Relaxed structures from a DFT study of interstitial N in a stack of amorphous Al2O3 between Mo(110) electrodes with 6.2 more O per nm²

They can include metastable forms and reference structures, such as a clean host or a free molecule. Learned potentials proposed many of the starting structures, and made any amorphous part.

A periodic cell (Al66Mo80NO113), relaxed in r2SCAN:
260
Lattice="10.3305 0 0 -0.961 10.8722 0 -0.2995 -0.2662 28.168" pbc="T T T"
Mo 1.641 2.419 0.017
Mo 9.403 2.936 0.033
Mo 6.534 3.799 0.038
Mo 8.821 5.795 0.036
Mo 0.992 7.773 0.004
Mo 6.913 1.089 0.125
Mo 4.285 1.644 0.1
Mo 1.079 5.243 0.114
Mo 3.444 9.898 0.072
Mo 0.849 10.579 0.107
Mo 3.599 7.209 0.186
Mo -0.431 9.531 2.14
Mo 7.291 10.135 2.143
Mo 2.96 0.681 2.23
Mo 7.969 1.983 2.234
Mo 2.708 3.399 2.172
Mo 7.721 4.751 2.205
Mo 2.457 6.106 2.224
Mo -0.197 6.845 2.237
Mo 7.481 7.489 2.188
Mo 4.866 8.134 2.205
Mo 0.314 1.359 2.262
Mo 5.341 2.688 2.263
Mo 0.031 4.04 2.264
Mo 5.095 5.414 2.259
Mo 2.178 8.84 2.285
Mo 4.645 10.794 2.262
Mo 9.43 0.331 4.443
Mo 6.313 6.452 4.427
Mo 1.022 7.823 4.422
Mo 8.693 8.506 4.441
Mo 6.833 1.001 4.483
Mo 4.158 1.68 4.471
Mo 1.505 2.366 4.474
Mo 9.192 3.067 4.47
Mo 6.561 3.703 4.476
Mo 3.918 4.405 4.452
Mo 1.267 5.106 4.453
Mo 8.938 5.776 4.477
Mo 3.678 7.141 4.47
Mo 6.075 9.18 4.478
Mo 3.453 9.846 4.468
Mo 0.778 10.524 4.465
Mo 5.095 5.392 6.647
Mo 2.987 0.644 6.713
Mo 0.306 1.336 6.719
Mo 7.999 1.988 6.743
Mo 5.391 2.663 6.687
Mo 2.703 3.363 6.654
Mo 0.038 4.037 6.714
Mo 7.736 4.744 6.681
Mo 2.471 6.054 6.654
Mo -0.187 6.768 6.678
Mo 7.5 7.489 6.663
Mo 4.89 8.087 6.737
Mo 2.263 8.794 6.694
Mo -0.405 9.537 6.654
Mo 7.278 10.169 6.784
Mo 4.672 10.792 6.792
Mo 4.125 1.608 8.833
Mo 1.337 5.037 8.85
Mo 8.888 5.922 8.794
Mo 6.223 6.206 8.827
Mo 1.102 7.8 8.753
Mo 1.551 2.295 8.889
Mo 9.205 3.141 8.892
Mo 6.623 3.642 8.896
Mo 3.971 4.263 8.854
Mo 9.011 8.534 8.886
Mo 3.658 7.093 9.04
Mo 6.269 8.992 9.011
Mo 3.532 9.673 8.95
Mo 0.889 10.387 8.952
Mo 9.438 0.359 9.051
Mo 6.818 1.017 9.181
O -0.312 4.87 10.106
O 7.466 7.451 10.063
O 4.973 0.354 10.232
O 2.596 1.097 10.206
O 2.326 3.804 10.238
O 1.756 6.57 10.233
N 6.893 10.475 10.223
O -0.046 2.067 10.304
O 4.576 5.706 10.263
O -0.705 10.007 10.318
O 4.531 8.491 10.464
O 6.543 4.315 10.947
Al 0.235 6.547 11.366
Al 3.689 0.392 11.605
O 7.121 1.605 11.589
Al 2.718 3.284 11.848
Al 7.582 7.28 11.841
Al 5.266 5.202 11.856
Al 8.043 0.161 12.002
O 0.441 8.197 12.045
Al -0.102 2.198 12.102
Al 7.297 3.222 12.085
O 8.911 6.2 12.096
O 3.979 2.088 12.159
Al -0.486 9.823 12.215
O 5.893 6.838 12.305
O 8.02 8.912 12.328
O 1.274 10.476 12.332
O 9.755 0.549 12.414
Al 4.585 8.197 12.387
O 8.998 3.422 12.53
O 3.649 4.64 12.63
O 3.696 9.955 12.6
O 0.878 5.517 12.692
O 3.047 7.344 12.672
Al 1.949 8.848 12.797
O 1.394 2.771 12.904
O 6.037 3.889 13.317
Al 9.562 4.946 13.366
Al 2.468 5.827 13.39
Al 4.681 2.674 13.67
O 6.537 10.54 13.651
Al 7.815 9.36 14.049
Al 4.747 10.462 14.101
O 4.991 8.592 14.165
O -0.784 9.631 14.221
O 5.597 1.377 14.317
O 8.131 5.405 14.394
O 1.75 8.618 14.518
Al 1.723 3.252 14.766
O 0.058 4.117 14.809
O 3.371 2.522 14.869
Al 6.754 4.376 14.929
O 2.24 5.128 15.017
O 7.396 7.987 15.036
O 7.976 3.1 15.434
O -0.201 6.975 15.416
Al 0.167 8.75 15.415
Al 8.386 6.639 15.583
Al 5.613 7.75 15.642
O 3.664 10.505 15.586
O 5.89 5.887 15.664
Al 2.83 9.026 15.851
Al 4.67 1.498 15.971
O 5.55 3.417 16.097
Al 0.793 5.619 16.106
O 0.956 2.352 16.226
Al 9.596 3.206 16.253
O 3.897 7.732 16.36
O 1.352 9.313 16.77
Al 7.098 2.665 16.918
O 6.319 9.129 17.006
O 9.185 9.158 16.986
O 6.161 1.152 17.086
O -0.441 4.748 17.162
Al 5.568 4.984 17.239
O 8.09 6.682 17.314
O 1.705 6.44 17.44
O 3.478 1.404 17.472
O 8.757 2.159 17.586
Al 1.741 1.736 17.666
Al 7.77 8.376 17.683
O 7.112 4.262 17.816
Al 3.56 6.719 17.773
O 3.848 4.841 17.909
Al 5.695 10.523 17.894
Al 0.189 9.607 17.984
O 5.415 6.653 18.129
Al 8.679 5.283 18.491
O 1.162 0.349 18.619
O 4.196 9.932 18.589
Al 4.172 0.515 18.844
O 1.675 3.003 18.932
Al 1.132 6.864 19.075
Al 2.959 4.184 19.248
O 7.559 0.339 19.294
Al 8.472 1.956 19.316
O 2.949 7.602 19.277
O -0.53 6.446 19.478
O 7.558 8.232 19.486
O 0.323 8.652 19.456
Al 6.266 6.882 19.636
O 9.267 3.83 19.711
O 7.464 5.682 19.919
O 2.208 10.37 19.904
O 5.12 1.371 19.977
O 2.035 5.503 20.039
Al 3.406 9.113 20.145
Al 0.432 3.055 20.188
O 9.943 1.446 20.319
O 7.167 2.756 20.287
Al 9.157 7.93 20.396
Al 0.549 10.628 20.438
O 3.804 3.527 20.651
Al 6.484 0.402 20.794
O 4.917 6.65 20.763
Al 7.753 4.314 20.935
Al 5.463 2.816 21.035
Al 3.147 6.556 20.982
O 4.763 9.65 21.165
O -0.888 9.789 21.288
O 2.595 8.103 21.688
Al 9.51 0.484 21.833
O 1.945 0.73 21.821
O 1.107 3.524 21.796
O 6.114 4.395 21.869
O 6.919 10.578 21.94
O 6.039 1.54 22.211
Al 2.891 3.788 22.205
O 9.064 7.524 22.192
O 8.877 4.703 22.293
O 3.44 5.48 22.425
Al 5.316 5.916 22.424
O 8.927 2.103 22.469
Al 5.875 9.2 22.47
O 6.265 7.49 22.682
Al -0.355 3.455 22.831
Al -1.006 9.139 23.142
Al 2.965 0.855 23.198
Al 7.383 1.924 23.232
O 3.641 2.549 23.212
Al 8.921 6.131 23.293
Al 2.202 8.529 23.349
O -0.144 0.106 23.494
O 2.831 10.163 23.674
O 0.503 8.557 23.882
O 5.347 9.219 24.18
O 7.113 3.295 24.311
O 0.031 5.775 24.297
O 5.153 5.897 24.325
O 7.918 8.97 24.343
O 0.147 3.012 24.418
O 7.608 6.127 24.448
O 7.376 0.838 24.617
O 2.509 7.288 24.608
Al 6.595 7.674 24.557
Al 0.468 1.245 24.747
O 2.198 1.285 24.761
O 2.563 4.307 24.871
Al 3.495 5.845 25.036
Al 4.123 10.257 24.96
Al 6.456 4.788 25.053
Al 3.533 2.646 25.154
Al 0.692 7.253 25.214
Al 7.521 10.492 25.244
O 4.841 1.121 25.316
Al 0.825 4.44 25.361
Al 6.299 2.138 25.488
O 5.115 3.559 25.703
O 9.895 0.42 26.004
O 1.193 5.961 26.471
O 6.585 7.719 26.458
O -0.362 8.075 26.473
O 4.131 9.428 26.509
O 7.026 4.968 26.817
O 4.065 5.869 26.756
O 0.356 3.466 26.861
O 6.762 10.389 26.915
O 7.298 2.292 26.952
O 2.981 2.618 26.958
Mo 8.381 7.905 27.891
Mo 5.877 6.344 27.969
Mo 5.681 8.907 27.982
Mo 9.382 0.242 28.08
Mo 3.835 4.214 28.146

A periodic cell (Al66Mo80NO113), relaxed in r2SCAN:
260
Lattice="10.3305 0 0 -0.961 10.8722 0 -0.2995 -0.2662 28.168" pbc="T T T"
Mo 1.637 2.421 0.017
Mo 9.399 2.94 0.03
Mo 6.526 3.799 0.028
Mo 8.818 5.796 0.037
Mo 0.992 7.775 0.005
Mo 6.91 1.092 0.123
Mo 4.281 1.648 0.1
Mo 1.078 5.246 0.113
Mo 3.442 9.897 0.069
Mo 0.847 10.583 0.109
Mo 3.598 7.214 0.188
Mo -0.434 9.535 2.14
Mo 7.288 10.138 2.144
Mo 2.961 0.684 2.226
Mo 7.967 1.986 2.229
Mo 2.705 3.4 2.177
Mo 7.72 4.759 2.202
Mo 2.455 6.109 2.227
Mo -0.197 6.849 2.237
Mo 7.477 7.493 2.185
Mo 4.864 8.137 2.204
Mo 0.311 1.362 2.261
Mo 5.343 2.696 2.261
Mo 0.029 4.043 2.257
Mo 5.091 5.416 2.255
Mo 2.177 8.843 2.286
Mo 4.643 10.798 2.26
Mo 9.425 0.339 4.444
Mo 6.313 6.457 4.425
Mo 1.02 7.826 4.424
Mo 8.692 8.508 4.438
Mo 6.828 1.009 4.481
Mo 4.157 1.679 4.475
Mo 1.503 2.375 4.466
Mo 9.191 3.074 4.47
Mo 6.56 3.704 4.473
Mo 3.916 4.41 4.453
Mo 1.262 5.114 4.457
Mo 8.94 5.772 4.468
Mo 3.672 7.144 4.468
Mo 6.067 9.19 4.476
Mo 3.452 9.846 4.467
Mo 0.778 10.525 4.46
Mo 5.087 5.392 6.641
Mo 7.501 7.483 6.625
Mo -0.414 9.545 6.64
Mo 2.989 0.655 6.704
Mo 0.306 1.347 6.706
Mo 5.389 2.672 6.686
Mo 2.703 3.366 6.654
Mo 0.038 4.049 6.715
Mo 7.733 4.751 6.686
Mo 2.465 6.073 6.661
Mo -0.193 6.783 6.692
Mo 4.89 8.098 6.734
Mo 2.258 8.802 6.704
Mo 7.994 1.992 6.752
Mo 7.267 10.165 6.773
Mo 4.678 10.796 6.806
Mo 4.158 1.61 8.835
Mo 8.872 5.912 8.791
Mo 6.208 6.226 8.806
Mo 1.09 7.844 8.767
Mo 1.537 2.308 8.908
Mo 9.218 3.181 8.899
Mo 6.632 3.613 8.927
Mo 3.976 4.265 8.851
Mo 1.345 5.051 8.851
Mo 8.928 8.567 8.87
Mo 0.882 10.444 8.932
Mo 9.524 0.417 8.996
Mo 6.211 8.898 8.978
Mo 3.537 9.676 8.962
Mo 3.638 7.093 9.053
Mo 6.821 1.052 9.161
O -0.28 4.944 10.144
O 7.472 7.435 10.068
O 4.994 0.353 10.238
O 2.618 1.119 10.206
O 2.333 3.812 10.237
O 1.773 6.591 10.218
N -0.685 9.969 10.172
O -0.042 2.112 10.328
O 4.598 5.706 10.255
O 6.863 10.463 10.273
O 4.536 8.491 10.48
O 6.537 4.276 10.959
Al 0.231 6.507 11.36
Al 3.709 0.385 11.61
O 7.163 1.571 11.586
Al 2.719 3.268 11.846
Al 7.574 7.28 11.848
Al 5.27 5.189 11.856
Al 8.063 0.11 11.997
O 0.445 8.172 12.023
Al -0.106 2.194 12.118
Al 7.297 3.188 12.103
O 8.906 6.212 12.126
Al -0.465 9.815 12.138
O 3.986 2.082 12.167
O 5.891 6.824 12.31
O 7.96 8.942 12.299
O 1.293 10.457 12.314
O 9.769 0.529 12.382
Al 4.588 8.191 12.4
O 8.995 3.418 12.549
O 3.651 4.631 12.626
O 3.715 9.954 12.605
O 0.881 5.504 12.699
O 3.051 7.334 12.674
Al 1.943 8.827 12.791
O 1.398 2.761 12.912
O 6.04 3.877 13.327
Al 9.558 4.944 13.379
Al 2.471 5.816 13.392
Al 4.68 2.672 13.68
O 6.547 10.547 13.664
Al 7.821 9.357 14.044
Al 4.756 10.462 14.106
O 4.998 8.589 14.17
O -0.779 9.604 14.192
O 5.599 1.376 14.324
O 8.132 5.396 14.411
O 1.753 8.609 14.513
Al 1.724 3.246 14.771
O 0.061 4.114 14.817
O 3.371 2.516 14.877
Al 6.754 4.371 14.936
O 2.245 5.121 15.02
O 7.399 7.982 15.029
O 7.976 3.091 15.439
O -0.197 6.969 15.417
Al 0.168 8.745 15.404
Al 8.39 6.638 15.587
Al 5.617 7.745 15.645
O 3.669 10.5 15.589
O 5.888 5.884 15.668
Al 2.831 9.022 15.846
Al 4.67 1.492 15.976
O 5.551 3.414 16.104
Al 0.795 5.612 16.109
O 0.954 2.346 16.229
Al 9.595 3.202 16.259
O 3.898 7.729 16.361
O 1.351 9.312 16.762
Al 7.098 2.661 16.923
O 6.322 9.125 17.006
O 9.185 9.157 16.979
O 6.16 1.148 17.093
O -0.44 4.744 17.168
Al 5.568 4.981 17.242
O 8.092 6.682 17.317
O 1.706 6.436 17.441
O 3.478 1.399 17.474
O 8.757 2.155 17.591
Al 1.741 1.732 17.668
Al 7.774 8.377 17.684
O 7.114 4.26 17.818
Al 3.56 6.717 17.774
O 3.848 4.839 17.912
Al 5.697 10.519 17.897
Al 0.191 9.603 17.979
O 5.415 6.651 18.131
Al 8.678 5.279 18.493
O 1.159 0.345 18.618
O 4.199 9.928 18.593
Al 4.174 0.511 18.844
O 1.675 3 18.934
Al 1.13 6.861 19.075
O 7.56 0.337 19.298
Al 8.472 1.955 19.321
Al 2.958 4.183 19.25
O 2.948 7.599 19.278
O 0.321 8.643 19.447
O -0.53 6.438 19.483
O 7.56 8.231 19.486
Al 6.266 6.882 19.637
O 9.264 3.826 19.714
O 7.463 5.681 19.921
O 2.205 10.365 19.9
O 5.117 1.368 19.981
O 2.034 5.5 20.04
Al 3.405 9.11 20.147
Al 0.432 3.055 20.189
O 9.945 1.445 20.322
O 7.165 2.754 20.29
Al 9.159 7.926 20.395
Al 0.548 10.634 20.437
O 3.802 3.526 20.653
Al 6.481 0.4 20.796
O 4.916 6.651 20.764
Al 7.75 4.312 20.936
Al 5.461 2.814 21.038
Al 3.146 6.556 20.982
O 4.761 9.649 21.168
O -0.884 9.789 21.287
O 2.593 8.102 21.688
Al 9.509 0.483 21.834
O 1.949 0.733 21.82
O 1.106 3.524 21.798
O 6.111 4.394 21.87
O 6.919 10.576 21.941
O 6.037 1.537 22.213
Al 2.89 3.79 22.207
O 9.064 7.525 22.191
O 8.875 4.703 22.294
O 3.439 5.482 22.427
Al 5.315 5.916 22.425
O 8.925 2.102 22.47
Al 5.875 9.199 22.47
O 6.266 7.489 22.683
Al -0.357 3.455 22.831
Al -1.006 9.14 23.141
Al 2.967 0.857 23.198
Al 7.381 1.923 23.232
O 3.642 2.552 23.214
Al 8.92 6.132 23.292
Al 2.201 8.531 23.349
O -0.143 0.107 23.493
O 2.831 10.164 23.673
O 0.502 8.558 23.883
O 5.346 9.218 24.18
O 7.108 3.295 24.31
O 0.031 5.776 24.295
O 5.152 5.894 24.325
O 7.918 8.972 24.342
O 0.145 3.013 24.419
O 7.607 6.128 24.448
O 7.373 0.836 24.617
O 2.508 7.289 24.608
Al 6.595 7.676 24.558
Al 0.468 1.246 24.747
O 2.197 1.287 24.76
O 2.563 4.308 24.871
Al 3.493 5.847 25.035
Al 4.124 10.26 24.957
Al 6.455 4.79 25.054
Al 3.532 2.647 25.156
Al 0.69 7.253 25.214
Al 7.522 10.493 25.244
O 4.839 1.124 25.314
Al 0.823 4.441 25.36
Al 6.298 2.138 25.487
O 5.117 3.56 25.715
O 9.893 0.423 26.003
O 1.19 5.962 26.469
O 6.584 7.722 26.457
O -0.366 8.072 26.473
O 4.131 9.436 26.508
O 7.028 4.971 26.815
O 4.063 5.873 26.756
O 7.298 2.293 26.95
O 0.353 3.467 26.861
O 6.763 10.391 26.915
O 2.976 2.62 26.959
Mo 8.379 7.907 27.891
Mo 5.877 6.347 27.967
Mo 5.681 8.911 27.983
Mo 9.379 0.244 28.081
Mo 3.83 4.221 28.146

A periodic cell (Al66Mo80NO113), relaxed in r2SCAN:
260
Lattice="10.3305 0 0 -0.961 10.8722 0 -0.2995 -0.2662 28.168" pbc="T T T"
Mo 1.62 2.438 0.022
Mo 9.382 2.956 0.032
Mo 6.502 3.807 0.018
Mo 8.807 5.81 0.043
Mo 0.979 7.791 0.007
Mo 6.895 1.109 0.122
Mo 4.261 1.661 0.111
Mo 1.06 5.259 0.116
Mo 3.432 9.917 0.071
Mo 0.831 10.596 0.107
Mo 3.582 7.231 0.19
Mo -0.446 9.556 2.14
Mo 7.275 10.161 2.146
Mo 2.949 0.706 2.229
Mo 7.953 2.007 2.229
Mo 2.686 3.425 2.187
Mo 7.702 4.782 2.203
Mo 2.432 6.132 2.233
Mo -0.218 6.872 2.239
Mo 7.46 7.512 2.182
Mo 4.848 8.155 2.206
Mo 0.299 1.383 2.264
Mo 5.329 2.714 2.263
Mo 0.01 4.067 2.261
Mo 5.076 5.432 2.257
Mo 2.159 8.865 2.287
Mo 4.628 10.816 2.262
Mo 9.41 0.359 4.442
Mo 6.297 6.475 4.428
Mo 0.994 7.856 4.434
Mo 8.674 8.538 4.45
Mo 6.817 1.03 4.48
Mo 4.142 1.701 4.475
Mo 1.492 2.401 4.46
Mo 9.174 3.101 4.471
Mo 6.547 3.723 4.477
Mo 3.899 4.431 4.453
Mo 1.236 5.148 4.467
Mo 8.919 5.8 4.473
Mo 3.649 7.162 4.464
Mo 6.052 9.2 4.466
Mo 3.433 9.869 4.467
Mo 0.759 10.549 4.475
Mo 5.062 5.405 6.638
Mo 7.456 7.514 6.622
Mo 2.986 0.675 6.701
Mo 0.297 1.397 6.697
Mo 5.389 2.677 6.688
Mo 2.694 3.4 6.654
Mo 0.028 4.09 6.715
Mo 7.72 4.774 6.696
Mo 2.434 6.104 6.667
Mo -0.241 6.848 6.728
Mo 4.85 8.111 6.709
Mo 2.218 8.813 6.711
Mo -0.458 9.582 6.677
Mo 7.998 2.011 6.753
Mo 7.249 10.211 6.758
Mo 4.666 10.792 6.792
Mo 4.188 1.621 8.838
Mo 8.822 5.986 8.78
Mo 6.165 6.187 8.803
Mo 1.03 7.897 8.777
Mo 1.59 2.36 8.908
Mo 9.228 3.289 8.923
Mo 6.62 3.613 8.925
Mo 3.965 4.259 8.863
Mo 1.345 5.095 8.86
Mo 0.945 10.475 8.923
Mo 9.653 0.554 8.995
Mo 6.052 8.827 8.956
Mo 8.636 8.861 8.956
Mo 3.495 9.69 8.966
Mo 6.913 1.012 9.146
Mo 3.582 7.073 9.069
N 7.104 10.318 10.016
O -0.313 4.992 10.129
O 7.481 7.334 10.062
O 5.018 0.348 10.233
O 2.648 1.156 10.226
O 1.742 6.618 10.229
O -0.015 2.178 10.326
O 2.337 3.849 10.257
O 4.588 5.693 10.271
O -0.543 10.059 10.306
O 4.491 8.474 10.496
O 6.526 4.208 10.962
Al 0.246 6.501 11.388
O 7.249 1.481 11.469
Al 3.741 0.375 11.609
Al 2.742 3.234 11.839
Al 7.59 7.239 11.841
Al 8.142 -0.013 11.862
Al 5.284 5.151 11.859
O 0.472 8.182 12.012
Al -0.092 2.177 12.118
Al 7.3 3.092 12.075
O 4.023 2.065 12.177
O 8.932 6.199 12.153
Al -0.405 9.828 12.201
O 5.908 6.793 12.311
O 8.017 8.906 12.266
O 1.331 10.461 12.344
O 9.809 0.503 12.36
Al 4.601 8.157 12.405
O 8.987 3.379 12.548
O 3.672 4.595 12.644
O 3.728 9.924 12.601
O 0.895 5.479 12.705
O 3.066 7.303 12.689
Al 1.984 8.819 12.792
O 1.416 2.738 12.911
O 6.071 3.833 13.32
Al 9.564 4.909 13.379
Al 2.487 5.783 13.398
O 6.561 10.502 13.561
Al 4.696 2.66 13.695
Al 7.832 9.337 14.012
Al 4.788 10.443 14.079
O 5.018 8.568 14.167
O -0.764 9.593 14.185
O 5.63 1.355 14.312
O 8.149 5.372 14.416
O 1.765 8.598 14.511
Al 1.738 3.219 14.771
O 0.073 4.084 14.811
O 3.385 2.482 14.883
Al 6.775 4.344 14.928
O 2.256 5.091 15.027
O 7.419 7.971 15.014
O 7.993 3.064 15.438
O -0.181 6.955 15.414
Al 0.182 8.731 15.406
Al 8.405 6.624 15.579
Al 5.633 7.728 15.643
O 3.695 10.48 15.572
O 5.904 5.867 15.657
Al 2.849 9.009 15.84
Al 4.688 1.458 15.97
O 5.566 3.397 16.092
Al 0.809 5.596 16.109
O 0.967 2.323 16.229
Al 9.609 3.182 16.258
O 3.912 7.714 16.357
O 1.371 9.304 16.759
Al 7.111 2.644 16.92
O 6.34 9.113 17
O 9.207 9.144 16.972
O 6.175 1.13 17.089
O -0.425 4.727 17.163
Al 5.581 4.968 17.232
O 8.106 6.671 17.309
O 1.719 6.425 17.438
O 3.493 1.376 17.47
O 8.77 2.141 17.593
Al 1.758 1.717 17.668
Al 7.794 8.365 17.678
O 7.126 4.247 17.809
Al 3.574 6.706 17.772
O 3.862 4.826 17.907
Al 5.713 10.503 17.898
Al 0.21 9.591 17.978
O 5.429 6.639 18.123
Al 8.691 5.268 18.488
O 1.17 0.333 18.618
O 4.214 9.914 18.594
Al 4.189 0.497 18.845
O 1.69 2.987 18.931
Al 1.141 6.85 19.072
Al 2.971 4.172 19.246
O 7.571 0.328 19.298
Al 8.484 1.946 19.321
O 2.961 7.589 19.276
O 0.334 8.63 19.444
O -0.519 6.428 19.48
O 7.574 8.222 19.48
Al 6.277 6.873 19.631
O 9.277 3.817 19.712
O 7.473 5.671 19.912
O 2.216 10.355 19.899
O 5.13 1.362 19.976
O 2.047 5.49 20.035
Al 0.446 3.047 20.188
Al 3.415 9.1 20.15
O 9.958 1.437 20.321
O 7.176 2.749 20.286
Al 9.17 7.919 20.392
Al 0.559 10.634 20.437
O 3.814 3.518 20.651
Al 6.492 0.395 20.796
O 4.93 6.647 20.761
Al 7.761 4.307 20.934
Al 5.472 2.81 21.033
Al 3.158 6.548 20.977
O 4.768 9.647 21.171
O -0.87 9.786 21.284
O 2.603 8.094 21.686
Al 9.518 0.481 21.833
O 1.965 0.737 21.816
O 1.115 3.522 21.795
O 6.121 4.391 21.865
O 6.93 10.57 21.94
O 6.048 1.536 22.21
Al 2.899 3.785 22.204
O 9.065 7.522 22.19
O 8.882 4.702 22.293
O 3.449 5.476 22.42
Al 5.321 5.911 22.427
O 8.933 2.103 22.465
Al 5.881 9.2 22.475
O 6.263 7.489 22.691
Al -0.347 3.454 22.829
Al -1.001 9.139 23.14
Al 2.973 0.857 23.201
Al 7.389 1.932 23.23
O 3.648 2.553 23.22
Al 8.922 6.13 23.293
Al 2.205 8.525 23.345
O -0.13 0.107 23.489
O 2.832 10.159 23.671
O 0.506 8.554 23.879
O 5.355 9.229 24.186
O 7.106 3.302 24.309
O 0.032 5.776 24.295
O 5.151 5.888 24.329
O 7.922 8.975 24.341
O 0.151 3.012 24.418
O 7.609 6.131 24.451
O 7.387 0.848 24.615
O 2.51 7.288 24.607
Al 6.6 7.68 24.563
Al 0.472 1.244 24.748
O 2.201 1.285 24.763
O 2.564 4.311 24.876
Al 3.494 5.848 25.043
Al 4.119 10.258 24.959
Al 6.456 4.793 25.059
Al 3.533 2.649 25.162
Al 0.689 7.255 25.216
Al 7.519 10.495 25.246
O 4.844 1.125 25.303
Al 0.823 4.444 25.362
Al 6.301 2.139 25.483
O 5.121 3.559 25.727
O 9.895 0.42 26.004
O 1.187 5.968 26.471
O 6.579 7.734 26.46
O -0.373 8.078 26.469
O 4.119 9.433 26.508
O 7.019 4.985 26.82
O 4.054 5.882 26.765
O 7.293 2.304 26.95
O 0.338 3.481 26.862
O 6.751 10.406 26.914
O 2.965 2.63 26.962
Mo 8.372 7.927 27.892
Mo 5.87 6.362 27.974
Mo 5.67 8.927 27.984
Mo 9.366 0.259 28.082
Mo 3.805 4.237 28.163
